Relaxed structures: R-3 CaSnO3(01-12) on P-43m Cu3TaTe4(110)

3 cells of CaSnO3(01-12) on 2 of Cu3TaTe4(110), with [01-1-1] along [001]; the film is strained by +1.2% and −1.5% in the plane and +0.1% along its normal. The learned potential PET-MAD placed the film on the substrate, for up to three pairs of terminations. DFT then relaxed up to 6 Å on each side of the interface, with the rest of the substrate held and the rest of the film rigid, and the same atoms of each slab alone.

The interface (30 Ca, 36 Cu, 90 O, 30 Sn, 12 Ta and 48 Te atoms), relaxed in r2SCAN+rVV10:
246
Lattice="5.9073 0 0 0 16.7084 0 0 0 60.48" pbc="T T F"
Te 4.506 0.056 7.379
Te 4.506 8.41 7.379
Cu 3.136 2.038 7.912
Cu 3.136 10.392 7.912
Te 1.46 6.197 9.512
Te 1.46 14.551 9.512
Cu 0.011 8.347 9.57
Ta 2.956 8.34 9.571
Cu 0.011 16.701 9.57
Ta 2.956 16.694 9.571
Te 1.381 2.213 9.654
Te 1.381 10.567 9.654
Te 4.481 4.18 11.594
Te 4.481 12.535 11.594
Cu 2.976 2.077 11.689
Cu 2.918 6.252 11.65
Te 4.487 8.332 11.742
Cu 2.976 10.431 11.689
Cu 2.918 14.606 11.65
Te 4.487 16.686 11.742
Te 1.424 2.014 13.757
Cu 0 4.177 13.757
Ta 2.954 4.177 13.757
Te 1.424 6.341 13.757
Te 1.424 10.368 13.757
Cu 0 12.531 13.757
Ta 2.954 12.531 13.757
Te 1.424 14.695 13.757
Te 4.484 0 15.771
Cu 2.954 2.089 15.846
Cu 2.954 6.266 15.846
Te 4.484 8.354 15.771
Cu 2.954 10.443 15.846
Cu 2.954 14.62 15.846
Te 4.484 4.177 15.921
Te 4.484 12.531 15.921
Cu 0 0 17.934
Ta 2.954 0 17.934
Te 1.424 2.163 17.934
Te 1.424 6.191 17.934
Cu 0 8.354 17.934
Ta 2.954 8.354 17.934
Te 1.424 10.518 17.934
Te 1.424 14.545 17.934
Te 4.484 4.177 19.948
Te 4.484 12.531 19.948
Cu 2.954 2.089 20.023
Cu 2.954 6.266 20.023
Cu 2.954 10.443 20.023
Cu 2.954 14.62 20.023
Te 4.484 0 20.098
Te 4.484 8.354 20.098
Te 1.424 2.014 22.111
Cu 0 4.177 22.111
Ta 2.954 4.177 22.111
Te 1.424 6.341 22.111
Te 1.424 10.368 22.111
Cu 0 12.531 22.111
Ta 2.954 12.531 22.111
Te 1.424 14.695 22.111
Te 4.484 0 24.125
Te 4.484 8.354 24.125
Cu 2.954 2.089 24.2
Cu 2.954 6.266 24.2
Cu 2.954 10.443 24.2
Cu 2.954 14.62 24.2
Te 4.484 4.177 24.275
Te 4.484 12.531 24.275
Cu 0 0 26.288
Ta 2.954 0 26.288
Te 1.424 2.163 26.288
Te 1.424 6.191 26.288
Cu 0 8.354 26.288
Ta 2.954 8.354 26.288
Te 1.424 10.518 26.288
Te 1.424 14.545 26.288
Cu 3.092 2.093 28.2
Te 4.558 4.237 28.159
Te 4.459 12.572 28.28
Cu 2.901 10.491 28.449
Cu 2.945 14.667 28.363
Te 4.524 16.696 28.431
Cu 2.951 6.258 28.46
Te 4.454 8.384 28.477
Te 1.444 1.861 30.164
Ta 3.021 3.92 30.293
Cu 0.09 4.036 30.308
Cu 0.06 12.663 30.369
Te 1.394 14.889 30.443
Ta 2.972 12.752 30.476
Te 1.531 10.554 30.662
Te 1.592 6.123 30.802
Te 4.604 3.032 32.252
Te 4.577 12.964 32.533
Cu 2.878 14.873 32.494
Cu 2.816 4.864 32.674
O 2.964 15.884 34.148
O 2.903 4.996 34.543
O 2.894 10.26 34.452
O 5.799 0.257 34.617
Ca 1.988 1.24 34.591
Ca 1.993 12.303 34.575
O 5.76 5.893 34.687
Ca 1.907 7.009 34.702
O 5.824 11.34 34.77
Sn 4.729 15.286 34.942
Sn 4.744 4.191 35.004
Sn 4.657 9.738 35.118
O 0.388 14.087 35.444
O 0.418 2.949 35.479
O 0.329 8.541 35.542
O 3.689 2.466 35.646
O 3.678 13.605 35.719
O 3.65 8.014 35.832
Sn 5.274 1.331 36.368
Sn 5.271 12.492 36.44
Sn 5.229 6.884 36.464
Ca 2.048 15.214 36.53
Ca 2.048 4.176 36.562
Ca 1.986 9.756 36.598
O 4.27 16.251 36.717
O 4.376 5.045 36.85
O 4.306 10.72 36.888
O 1.294 0.662 36.958
O 1.288 6.299 36.999
O 1.314 11.902 37.001
O 5.315 2.016 38.315
O 5.311 7.612 38.382
O 5.329 13.229 38.357
O 2.257 3.177 38.633
O 2.253 8.762 38.65
O 2.262 14.342 38.637
Ca 4.478 15.305 38.797
Sn 1.329 1.36 38.902
Ca 4.502 4.102 38.853
Sn 1.331 6.945 38.933
Ca 4.482 9.69 38.853
Sn 1.337 12.522 38.937
O 2.88 0.218 39.605
O 2.88 5.787 39.605
O 2.88 11.357 39.605
O 0.259 5.314 39.798
O 0.259 10.883 39.798
O 0.259 16.453 39.798
Sn 1.817 4.157 40.477
Sn 1.817 9.727 40.477
Sn 1.817 15.296 40.477
Ca 4.558 1.38 40.614
Ca 4.558 6.949 40.614
Ca 4.558 12.519 40.614
O 0.886 2.341 40.768
O 0.886 7.911 40.768
O 0.886 13.48 40.768
O 3.748 3.486 41.031
O 3.748 9.055 41.031
O 3.748 14.625 41.031
O 1.879 4.831 42.418
O 1.879 10.4 42.418
O 1.879 15.97 42.418
O 4.743 0.403 42.68
O 4.743 5.973 42.68
O 4.743 11.542 42.68
Ca 1.069 1.366 42.836
Ca 1.069 6.936 42.836
Ca 1.069 12.505 42.836
Sn 3.811 4.159 42.973
Sn 3.811 9.728 42.973
Sn 3.811 15.297 42.973
O 5.369 3.003 43.651
O 5.369 8.572 43.651
O 5.369 14.142 43.651
O 2.748 2.529 43.845
O 2.748 8.098 43.845
O 2.748 13.668 43.845
Sn 4.305 1.373 44.524
Sn 4.305 6.942 44.524
Sn 4.305 12.512 44.524
Ca 1.139 4.165 44.66
Ca 1.139 9.734 44.66
Ca 1.139 15.304 44.66
O 3.375 5.126 44.815
O 3.375 10.696 44.815
O 3.375 16.265 44.815
O 0.329 0.701 45.078
O 0.329 6.27 45.078
O 0.329 11.84 45.078
O 4.367 2.046 46.465
O 4.367 7.616 46.465
O 4.367 13.185 46.465
O 1.325 3.188 46.727
O 1.325 8.757 46.727
O 1.325 14.327 46.727
Ca 3.558 4.151 46.883
Ca 3.558 9.721 46.883
Ca 3.558 15.29 46.883
Sn 0.392 1.374 47.019
Sn 0.392 6.943 47.019
Sn 0.392 12.513 47.019
O 1.95 0.218 47.698
O 1.95 5.787 47.698
O 1.95 11.357 47.698
O 5.236 5.314 47.892
O 5.236 10.883 47.892
O 5.236 16.453 47.892
Sn 0.876 4.16 48.579
Sn 0.876 9.729 48.579
Sn 0.876 15.299 48.579
Ca 3.631 1.402 48.657
Ca 3.631 6.971 48.657
Ca 3.631 12.541 48.657
O 5.857 2.34 48.859
O 5.857 7.91 48.859
O 5.857 13.479 48.859
O 2.791 3.475 49.143
O 2.791 9.044 49.143
O 2.791 14.614 49.143
O 0.914 4.815 50.523
O 0.914 10.384 50.523
O 0.914 15.954 50.523
O 3.796 0.416 50.647
O 3.796 5.985 50.647
O 3.796 11.555 50.647
Ca 0.184 1.406 50.96
Ca 0.184 6.976 50.96
Ca 0.184 12.545 50.96
Sn 2.866 4.19 51.076
Sn 2.866 9.759 51.076
Sn 2.866 15.329 51.076
O 4.454 3.087 51.771
O 4.454 8.657 51.771
O 4.454 14.226 51.771
O 1.854 2.568 52.045
O 1.854 8.138 52.045
O 1.854 13.707 52.045
Sn 3.433 1.336 52.455
Sn 3.433 6.906 52.455
Sn 3.433 12.475 52.455
Ca 0.227 4.312 52.834
O 2.348 5.241 52.829
Ca 0.227 9.882 52.834
O 2.348 10.81 52.829
Ca 0.227 15.451 52.834
O 2.348 16.38 52.829
O 5.193 0.752 53.108
O 5.193 6.322 53.108
O 5.193 11.891 53.108

The strained slab of R-3 CaSnO3(01-12) alone (30 Ca, 90 O and 30 Sn atoms), relaxed in r2SCAN+rVV10:
150
Lattice="5.9073 0 0 0 16.7084 0 0 0 32" pbc="T T F"
O 2.935 4.777 6.647
O 2.935 10.347 6.647
O 2.935 15.916 6.647
O 5.781 0.277 6.925
Ca 1.99 1.213 6.93
O 5.781 5.846 6.925
Ca 1.99 6.783 6.93
O 5.781 11.416 6.925
Ca 1.99 12.352 6.929
Sn 4.688 4.19 7.303
Sn 4.688 9.76 7.303
Sn 4.688 15.329 7.303
O 0.361 2.962 7.7
O 0.361 8.531 7.7
O 0.361 14.101 7.7
O 3.672 2.438 7.98
O 3.672 8.008 7.98
O 3.672 13.577 7.98
Sn 5.265 1.339 8.668
Sn 5.265 6.908 8.668
Sn 5.265 12.478 8.668
Ca 2.027 4.118 8.794
Ca 2.027 9.688 8.794
Ca 2.027 15.257 8.794
O 4.343 5.107 9.105
O 4.343 10.676 9.105
O 4.343 16.246 9.105
O 1.309 0.714 9.229
O 1.31 6.284 9.229
O 1.31 11.853 9.229
O 5.337 2.054 10.595
O 5.337 7.624 10.595
O 5.337 13.194 10.595
O 2.265 3.185 10.89
O 2.265 8.755 10.89
O 2.265 14.324 10.89
Ca 4.493 4.123 11.098
Ca 4.493 9.693 11.098
Ca 4.493 15.262 11.098
Sn 1.341 1.367 11.174
Sn 1.341 6.937 11.174
Sn 1.341 12.507 11.174
O 2.888 0.214 11.857
O 2.888 5.784 11.857
O 2.888 11.353 11.857
O 0.267 5.31 12.051
O 0.267 10.88 12.051
O 0.267 16.449 12.051
Sn 1.825 4.154 12.729
Sn 1.825 9.723 12.729
Sn 1.825 15.293 12.729
Ca 4.566 1.376 12.866
Ca 4.566 6.946 12.866
Ca 4.566 12.515 12.866
O 0.894 2.338 13.021
O 0.894 7.907 13.021
O 0.894 13.477 13.021
O 3.756 3.482 13.283
O 3.756 9.051 13.283
O 3.756 14.621 13.283
O 1.887 4.827 14.671
O 1.887 10.397 14.671
O 1.887 15.966 14.671
O 4.751 0.4 14.932
O 4.751 5.969 14.932
O 4.751 11.538 14.932
Ca 1.077 1.363 15.088
Ca 1.077 6.932 15.088
Ca 1.077 12.502 15.088
Sn 3.819 4.155 15.225
Sn 3.819 9.724 15.225
Sn 3.819 15.294 15.225
O 5.377 2.999 15.904
O 5.377 8.568 15.904
O 5.377 14.138 15.904
O 2.756 2.525 16.097
O 2.756 8.095 16.097
O 2.756 13.664 16.097
Sn 4.313 1.369 16.776
Sn 4.313 6.938 16.776
Sn 4.313 12.508 16.776
Ca 1.147 4.161 16.913
Ca 1.147 9.73 16.913
Ca 1.147 15.3 16.913
O 3.383 5.123 17.068
O 3.383 10.692 17.068
O 3.383 16.262 17.068
O 0.337 0.697 17.33
O 0.337 6.267 17.33
O 0.337 11.836 17.33
O 4.375 2.042 18.717
O 4.375 7.612 18.717
O 4.375 13.181 18.717
O 1.333 3.184 18.979
O 1.333 8.754 18.979
O 1.333 14.323 18.979
Ca 3.566 4.147 19.135
Ca 3.566 9.717 19.135
Ca 3.566 15.286 19.135
Sn 0.4 1.37 19.272
Sn 0.4 6.94 19.272
Sn 0.4 12.509 19.272
O 1.958 0.214 19.951
O 1.958 5.784 19.951
O 1.958 11.353 19.951
O 5.244 5.31 20.144
O 5.244 10.88 20.144
O 5.244 16.449 20.144
Sn 0.884 4.156 20.831
Sn 0.884 9.725 20.831
Sn 0.884 15.295 20.831
Ca 3.64 1.398 20.91
Ca 3.64 6.968 20.91
Ca 3.64 12.537 20.91
O 5.865 2.337 21.111
O 5.865 7.906 21.111
O 5.865 13.476 21.111
O 2.799 3.471 21.396
O 2.799 9.041 21.396
O 2.799 14.61 21.396
O 0.922 4.811 22.775
O 0.922 10.38 22.775
O 0.922 15.95 22.775
O 3.804 0.412 22.899
O 3.804 5.981 22.899
O 3.804 11.551 22.899
Ca 0.192 1.403 23.212
Ca 0.192 6.972 23.212
Ca 0.192 12.541 23.212
Sn 2.874 4.186 23.328
Sn 2.874 9.755 23.328
Sn 2.874 15.325 23.328
O 4.462 3.084 24.023
O 4.462 8.653 24.023
O 4.462 14.223 24.023
O 1.862 2.564 24.298
O 1.862 8.134 24.298
O 1.862 13.703 24.298
Sn 3.441 1.333 24.707
Sn 3.441 6.902 24.707
Sn 3.441 12.472 24.707
Ca 0.235 4.309 25.087
O 2.356 5.237 25.081
Ca 0.235 9.878 25.087
O 2.356 10.806 25.081
Ca 0.235 15.447 25.087
O 2.356 16.376 25.081
O 5.201 0.749 25.36
O 5.201 6.318 25.36
O 5.201 11.888 25.36
